Relaxed structures: Fm-3m LiF(100) on I-42d ZnCN2(100)

6 cells of LiF(100) on 1 of ZnCN2(100), with [011] along [001]; the film is strained by +3.3% and −2.9% in the plane and +0.0% along its normal. The learned potential PET-MAD placed the film on the substrate, for up to three pairs of terminations. DFT then relaxed up to 6 Å on each side of the interface, with the rest of the substrate held and the rest of the film rigid, and the same atoms of each slab alone.

The interface (20 C, 54 F, 54 Li, 40 N and 20 Zn atoms), relaxed in r2SCAN+rVV10:
188
Lattice="5.4492 0 0 0 8.6927 0 0 0 53.76" pbc="T T F"
N 0.304 1.459 7.338
C 4.766 2.172 7.326
N 3.779 2.885 7.356
Zn 2.032 2.195 7.496
N 2.441 0.159 8.491
N 1.641 4.176 8.494
C 0.643 4.594 9.036
C 3.441 8.445 9.035
Zn 0.622 0.336 9.126
Zn 3.465 4.012 9.145
N 5.055 4.994 9.56
N 4.485 8.055 9.557
N 0.913 1.716 10.619
N 3.174 2.633 10.627
C 2.043 2.175 10.665
Zn 4.767 6.527 10.792
Zn 4.771 2.173 11.659
N 3.147 5.99 11.811
C 2.044 6.518 11.786
N 0.941 7.046 11.817
N 4.52 0.618 12.886
N 5.016 3.728 12.886
C 3.406 0.582 13.394
C 0.681 3.764 13.394
Zn 3.406 4.741 13.394
Zn 0.681 8.298 13.394
N 2.291 0.618 13.902
N 1.796 3.728 13.902
N 3.653 6.011 14.949
N 0.433 7.028 14.949
C 4.768 6.519 14.985
Zn 2.043 2.173 15.172
Zn 2.043 6.519 15.962
C 4.768 2.173 16.149
N 0.433 1.665 16.186
N 3.653 2.682 16.186
N 1.796 4.965 17.232
N 2.291 8.074 17.232
Zn 0.681 0.395 17.741
Zn 3.406 3.951 17.741
C 0.681 4.928 17.741
C 3.406 8.111 17.741
N 5.016 4.965 18.249
N 4.52 8.074 18.249
N 0.929 1.665 19.295
C 2.043 2.173 19.331
N 3.158 2.682 19.295
Zn 4.768 6.519 19.519
Zn 4.768 2.173 20.308
N 3.158 6.011 20.532
C 2.043 6.519 20.496
N 0.929 7.028 20.532
N 4.52 0.618 21.578
N 5.016 3.728 21.578
C 3.406 0.582 22.087
C 0.681 3.764 22.087
Zn 3.406 4.741 22.087
Zn 0.681 8.298 22.087
N 2.291 0.618 22.595
N 1.796 3.728 22.595
N 3.67 5.998 23.683
C 4.78 6.524 23.697
N 0.434 7.051 23.651
Zn 2.073 2.158 23.855
N 3.74 2.735 24.719
Zn 2.078 6.686 24.683
C 4.845 2.208 24.807
N 0.505 1.718 24.958
N 1.815 5.1 25.933
N 2.381 8.165 25.935
Zn 3.449 4.095 26.129
Zn 0.745 0.341 26.494
C 0.765 4.83 26.489
C 3.5 8.181 26.483
N 4.58 8.155 27.012
N 5.157 4.567 27.058
N 3.2 2.732 27.746
C 2.142 2.19 27.94
N 1.043 1.652 28.098
Zn 5.047 2.923 28.193
F 4.961 3.215 30.219
Li 0.933 1.588 30.386
F 2.237 6.063 30.45
Li 3.622 7.508 30.422
F 2.262 0.226 30.494
F 4.957 0.279 30.484
Li 3.554 1.649 30.532
F 2.229 3.178 30.516
Li 0.906 4.682 30.526
Li 3.561 4.671 30.491
F 4.965 6.055 30.473
Li 0.867 7.505 30.452
Li 2.235 0.241 32.45
Li 4.968 0.256 32.437
F 0.865 1.721 32.44
Li 2.228 3.155 32.441
F 3.613 4.598 32.447
Li 2.244 6.078 32.448
Li 4.957 6.072 32.444
F 3.614 1.73 32.452
Li 4.97 3.156 32.508
F 0.862 4.602 32.456
F 0.876 7.501 32.463
F 3.603 7.501 32.468
F 2.237 0.264 34.439
F 4.962 0.264 34.443
Li 0.877 1.704 34.441
Li 3.597 1.706 34.446
F 2.236 3.158 34.44
F 4.962 3.158 34.449
Li 0.877 4.613 34.447
Li 3.596 4.61 34.443
F 2.237 6.052 34.441
F 4.962 6.053 34.446
Li 0.872 7.504 34.441
Li 3.602 7.505 34.441
Li 2.236 0.26 36.429
Li 4.96 0.26 36.429
F 0.874 1.708 36.429
F 3.598 1.708 36.429
Li 2.236 3.157 36.429
Li 4.96 3.157 36.429
F 0.874 4.606 36.429
F 3.598 4.606 36.429
Li 2.236 6.055 36.429
Li 4.96 6.055 36.429
F 0.874 7.503 36.429
F 3.598 7.503 36.429
F 2.236 0.26 38.412
F 4.96 0.26 38.412
Li 0.874 1.708 38.412
Li 3.598 1.708 38.412
F 2.236 3.157 38.412
F 4.96 3.157 38.412
Li 0.874 4.606 38.412
Li 3.598 4.606 38.412
F 2.236 6.055 38.412
F 4.96 6.055 38.412
Li 0.874 7.503 38.412
Li 3.598 7.503 38.412
Li 2.236 0.26 40.394
Li 4.96 0.26 40.394
F 0.874 1.708 40.394
F 3.598 1.708 40.394
Li 2.236 3.157 40.394
Li 4.96 3.157 40.394
F 0.874 4.606 40.394
F 3.598 4.606 40.394
Li 2.236 6.055 40.394
Li 4.96 6.055 40.394
F 0.874 7.503 40.394
F 3.598 7.503 40.394
F 2.236 0.26 42.377
F 4.96 0.26 42.377
Li 0.874 1.708 42.377
Li 3.598 1.708 42.377
F 2.236 3.157 42.377
F 4.96 3.157 42.377
Li 0.874 4.606 42.377
Li 3.598 4.606 42.377
F 2.236 6.055 42.377
F 4.96 6.055 42.377
Li 0.874 7.503 42.377
Li 3.598 7.503 42.377
Li 2.241 0.262 44.37
Li 4.966 0.262 44.37
F 0.877 1.708 44.361
F 3.601 1.708 44.361
Li 2.241 3.159 44.37
Li 4.966 3.159 44.37
F 0.877 4.605 44.361
F 3.601 4.605 44.361
Li 2.241 6.057 44.37
Li 4.966 6.057 44.37
F 0.877 7.503 44.361
F 3.601 7.503 44.361
Li 0.876 1.707 46.301
Li 3.601 1.707 46.301
Li 0.876 4.604 46.301
Li 3.601 4.604 46.301
Li 0.876 7.502 46.301
Li 3.601 7.502 46.301
F 2.24 0.259 46.383
F 4.965 0.259 46.383
F 2.24 3.157 46.383
F 4.965 3.157 46.383
F 2.24 6.054 46.383
F 4.965 6.054 46.383

The strained slab of Fm-3m LiF(100) alone (54 F and 54 Li atoms), relaxed in r2SCAN+rVV10:
108
Lattice="5.4492 0 0 0 8.6927 0 0 0 30.24" pbc="T T F"
F 2.229 0.245 7.163
F 4.954 0.245 7.163
Li 0.866 1.692 7.224
Li 3.592 1.692 7.222
F 2.229 3.143 7.163
F 4.954 3.142 7.163
Li 0.866 4.59 7.222
Li 3.592 4.59 7.223
F 2.229 6.04 7.163
F 4.954 6.04 7.163
Li 0.867 7.487 7.222
Li 3.591 7.488 7.223
Li 2.228 0.244 9.16
Li 4.952 0.245 9.159
F 0.867 1.694 9.171
F 3.591 1.694 9.171
Li 2.228 3.142 9.157
Li 4.952 3.142 9.16
F 0.867 4.591 9.171
F 3.591 4.591 9.171
Li 2.228 6.04 9.159
Li 4.952 6.04 9.159
F 0.867 7.489 9.171
F 3.591 7.489 9.171
F 2.228 0.246 11.154
F 4.952 0.245 11.154
Li 0.864 1.694 11.154
Li 3.588 1.694 11.154
F 2.228 3.143 11.154
F 4.953 3.143 11.154
Li 0.864 4.591 11.154
Li 3.588 4.591 11.154
F 2.228 6.04 11.154
F 4.953 6.041 11.154
Li 0.863 7.489 11.154
Li 3.589 7.489 11.154
Li 2.227 0.246 13.139
Li 4.951 0.246 13.139
F 0.864 1.695 13.139
F 3.589 1.695 13.139
Li 2.227 3.144 13.139
Li 4.951 3.144 13.139
F 0.864 4.592 13.139
F 3.589 4.592 13.139
Li 2.227 6.041 13.139
Li 4.951 6.041 13.139
F 0.864 7.49 13.139
F 3.589 7.49 13.139
F 2.227 0.246 15.122
F 4.951 0.246 15.122
Li 0.864 1.695 15.122
Li 3.589 1.695 15.122
F 2.227 3.144 15.122
F 4.951 3.144 15.122
Li 0.864 4.592 15.122
Li 3.589 4.592 15.122
F 2.227 6.041 15.122
F 4.951 6.041 15.122
Li 0.864 7.49 15.122
Li 3.589 7.49 15.122
Li 2.227 0.246 17.104
Li 4.951 0.246 17.104
F 0.864 1.695 17.104
F 3.589 1.695 17.104
Li 2.227 3.144 17.104
Li 4.951 3.144 17.104
F 0.864 4.592 17.104
F 3.589 4.592 17.104
Li 2.227 6.041 17.104
Li 4.951 6.041 17.104
F 0.864 7.49 17.104
F 3.589 7.49 17.104
F 2.227 0.246 19.087
F 4.951 0.246 19.087
Li 0.864 1.695 19.087
Li 3.589 1.695 19.087
F 2.227 3.144 19.087
F 4.951 3.144 19.087
Li 0.864 4.592 19.087
Li 3.589 4.592 19.087
F 2.227 6.041 19.087
F 4.951 6.041 19.087
Li 0.864 7.49 19.087
Li 3.589 7.49 19.087
Li 2.232 0.248 21.08
Li 4.957 0.248 21.08
F 0.868 1.694 21.071
F 3.592 1.694 21.071
Li 2.232 3.146 21.08
Li 4.957 3.146 21.08
F 0.868 4.592 21.071
F 3.592 4.592 21.071
Li 2.232 6.043 21.08
Li 4.957 6.043 21.08
F 0.868 7.489 21.071
F 3.592 7.489 21.071
Li 0.867 1.693 23.011
Li 3.591 1.693 23.011
Li 0.867 4.591 23.011
Li 3.591 4.591 23.011
Li 0.867 7.488 23.011
Li 3.591 7.488 23.011
F 2.231 0.246 23.093
F 4.956 0.246 23.093
F 2.231 3.143 23.093
F 4.956 3.143 23.093
F 2.231 6.041 23.093
F 4.956 6.041 23.093

The interface (20 C, 54 F, 54 Li, 40 N and 20 Zn atoms), relaxed in r2SCAN+rVV10:
188
Lattice="5.4492 0 0 0 8.6927 0 0 0 53.76" pbc="T T F"
N 1.839 4.69 6.704
C 0.747 4.885 7.136
Zn 3.452 4.082 7.457
N 5.048 5.148 7.566
N 3.368 2.524 8.563
C 2.213 2.099 8.8
N 1.129 1.661 9.017
Zn 4.955 6.158 9.186
Zn 4.859 2.085 9.713
N 3.218 6.002 10
C 2.121 6.527 9.95
N 1.005 7.024 9.999
N 4.534 0.599 11.047
N 5.037 3.784 10.954
C 0.687 3.777 11.49
Zn 0.716 8.321 11.542
C 3.432 0.566 11.569
Zn 3.415 4.7 11.595
N 1.787 3.708 12.017
N 2.33 0.595 12.094
N 3.653 6.011 13.084
C 4.768 6.519 13.12
N 0.433 7.028 13.084
Zn 2.043 2.173 13.308
Zn 2.043 6.519 14.097
N 0.433 1.665 14.321
C 4.768 2.173 14.285
N 3.653 2.682 14.321
N 1.796 4.965 15.367
N 2.291 8.074 15.367
Zn 0.681 0.395 15.876
Zn 3.406 3.951 15.876
C 0.681 4.928 15.876
C 3.406 8.111 15.876
N 5.016 4.965 16.384
N 4.52 8.074 16.384
N 0.929 1.665 17.43
N 3.158 2.682 17.43
C 2.043 2.173 17.467
Zn 4.768 6.519 17.654
Zn 4.768 2.173 18.444
C 2.043 6.519 18.631
N 3.158 6.011 18.667
N 0.929 7.028 18.667
N 4.52 0.618 19.714
N 5.016 3.728 19.714
C 3.406 0.582 20.222
C 0.681 3.764 20.222
Zn 3.406 4.741 20.222
Zn 0.681 8.298 20.222
N 2.291 0.618 20.73
N 1.796 3.728 20.73
N 3.653 6.011 21.777
C 4.768 6.519 21.813
N 0.433 7.028 21.777
Zn 2.043 2.173 22
Zn 2.043 6.519 22.79
N 0.433 1.665 23.013
C 4.768 2.173 22.977
N 3.653 2.682 23.013
N 2.351 8.091 24.02
N 1.758 4.981 24.075
Zn 3.394 3.999 24.508
C 3.458 8.1 24.544
Zn 0.725 0.367 24.551
C 0.661 4.919 24.615
N 4.569 8.051 25.052
N 5.014 4.924 25.165
N 3.196 2.641 26.029
N 0.96 1.667 26.097
C 2.085 2.151 26.121
Zn 4.92 6.617 26.443
Zn 4.885 2.548 26.902
N 1.176 6.975 27.203
C 2.295 6.635 27.428
N 3.479 6.32 27.703
N 5.194 3.559 28.497
C 0.975 3.656 28.716
Zn 3.696 4.757 28.806
N 2.139 3.642 28.963
F 3.721 5.143 30.863
Li 2.265 3.537 31.089
F 0.955 8.001 31.149
F 3.678 7.994 31.147
Li 2.317 0.745 31.184
Li 5.031 0.738 31.199
F 0.932 2.141 31.215
F 3.681 2.174 31.185
Li 5.071 3.555 31.166
F 0.943 5.129 31.172
Li 2.288 6.595 31.164
Li 5.076 6.603 31.173
Li 0.954 2.184 33.145
Li 3.673 2.192 33.13
F 2.328 3.662 33.115
F 5.026 3.662 33.126
Li 0.957 5.09 33.103
F 2.333 6.528 33.124
F 5.027 6.532 33.131
Li 0.955 7.995 33.138
Li 3.678 7.992 33.133
F 2.317 0.735 33.163
F 5.037 0.732 33.169
Li 3.678 5.089 33.178
Li 2.319 0.743 35.126
Li 5.038 0.743 35.126
F 0.954 2.201 35.121
F 3.678 2.201 35.124
Li 2.314 3.645 35.121
Li 5.043 3.645 35.124
F 0.955 5.092 35.118
F 3.679 5.092 35.127
Li 2.315 6.541 35.126
Li 5.044 6.542 35.125
F 0.955 7.982 35.125
F 3.678 7.983 35.13
F 2.317 0.746 37.109
F 5.042 0.746 37.109
Li 0.955 2.195 37.109
Li 3.679 2.195 37.109
F 2.317 3.644 37.109
F 5.042 3.644 37.109
Li 0.955 5.093 37.109
Li 3.679 5.093 37.109
F 2.317 6.541 37.109
F 5.042 6.541 37.109
Li 0.955 7.99 37.109
Li 3.679 7.99 37.109
Li 2.317 0.746 39.091
Li 5.042 0.746 39.091
F 0.955 2.195 39.091
F 3.679 2.195 39.091
Li 2.317 3.644 39.091
Li 5.042 3.644 39.091
F 0.955 5.093 39.091
F 3.679 5.093 39.091
Li 2.317 6.541 39.091
Li 5.042 6.541 39.091
F 0.955 7.99 39.091
F 3.679 7.99 39.091
F 2.317 0.746 41.074
F 5.042 0.746 41.074
Li 0.955 2.195 41.074
Li 3.679 2.195 41.074
F 2.317 3.644 41.074
F 5.042 3.644 41.074
Li 0.955 5.093 41.074
Li 3.679 5.093 41.074
F 2.317 6.541 41.074
F 5.042 6.541 41.074
Li 0.955 7.99 41.074
Li 3.679 7.99 41.074
Li 2.317 0.746 43.056
Li 5.042 0.746 43.056
F 0.955 2.195 43.056
F 3.679 2.195 43.056
Li 2.317 3.644 43.056
Li 5.042 3.644 43.056
F 0.955 5.093 43.056
F 3.679 5.093 43.056
Li 2.317 6.541 43.056
Li 5.042 6.541 43.056
F 0.955 7.99 43.056
F 3.679 7.99 43.056
F 2.32 0.746 45.041
F 5.045 0.746 45.041
Li 0.96 2.197 45.05
Li 3.685 2.197 45.05
F 2.32 3.643 45.041
F 5.045 3.643 45.041
Li 0.96 5.095 45.05
Li 3.685 5.095 45.05
F 2.32 6.541 45.041
F 5.045 6.541 45.041
Li 0.96 7.992 45.05
Li 3.685 7.992 45.05
Li 2.32 0.745 46.98
Li 5.044 0.745 46.98
Li 2.32 3.642 46.98
Li 5.044 3.642 46.98
Li 2.32 6.54 46.98
Li 5.044 6.54 46.98
F 0.959 2.195 47.063
F 3.684 2.195 47.063
F 0.959 5.092 47.063
F 3.684 5.092 47.063
F 0.959 7.99 47.063
F 3.684 7.99 47.063
